Relaxed crystal structures

KLi2BaTe4 (I4mm), relaxed in r2SCAN:
{"group": "I4mm", "cell": {"a": 4.539, "c": 24.524}, "sites": [["K", "2a", 0, 0, 0], ["Li", "4b", 0, 0.5, 0.1263], ["Ba", "2a", 0, 0, 0.7583], ["Te", "2a", 0, 0, 0.2008], ["Te", "2a", 0, 0, 0.5663], ["Te", "4b", 0, 0.5, 0.3753]]}

KRh2Te2 (I4/mmm), no spin, relaxed in r2SCAN:
{"group": "I4/mmm", "cell": {"a": 4.136, "c": 14.689}, "sites": [["K", "2a", 0, 0, 0], ["Rh", "4d", 0, 0.5, 0.25], ["Te", "4e", 0, 0, 0.3584]]}

CsKCr2Te4 (R-3m), relaxed in r2SCAN:
{"group": "R-3m", "cell": {"a": 4.178, "c": 49.642}, "sites": [["K", "3a", 0, 0, 0], ["Cs", "3b", 0, 0, 0.5], ["Cr", "6c", 0, 0, 0.2537], ["Te", "6c", 0, 0, 0.1085], ["Te", "6c", 0, 0, 0.3841]]}

KRhTe2 (R-3m), relaxed in r2SCAN:
{"group": "R-3m", "cell": {"a": 4.107, "c": 23.142}, "sites": [["K", "3a", 0, 0, 0], ["Rh", "3b", 0, 0, 0.5], ["Te", "6c", 0, 0, 0.2227]]}

TlRhTe2 (R-3m), no spin, relaxed in r2SCAN:
{"group": "R-3m", "cell": {"a": 4.073, "c": 22.556}, "sites": [["Tl", "3a", 0, 0, 0], ["Rh", "3b", 0, 0, 0.5], ["Te", "6c", 0, 0, 0.2251]]}

CsKRh2Te4 (R-3m), relaxed in r2SCAN:
{"group": "R-3m", "cell": {"a": 4.136, "c": 47.975}, "sites": [["K", "3a", 0, 0, 0], ["Cs", "3b", 0, 0, 0.5], ["Rh", "6c", 0, 0, 0.2534], ["Te", "6c", 0, 0, 0.1065], ["Te", "6c", 0, 0, 0.3864]]}
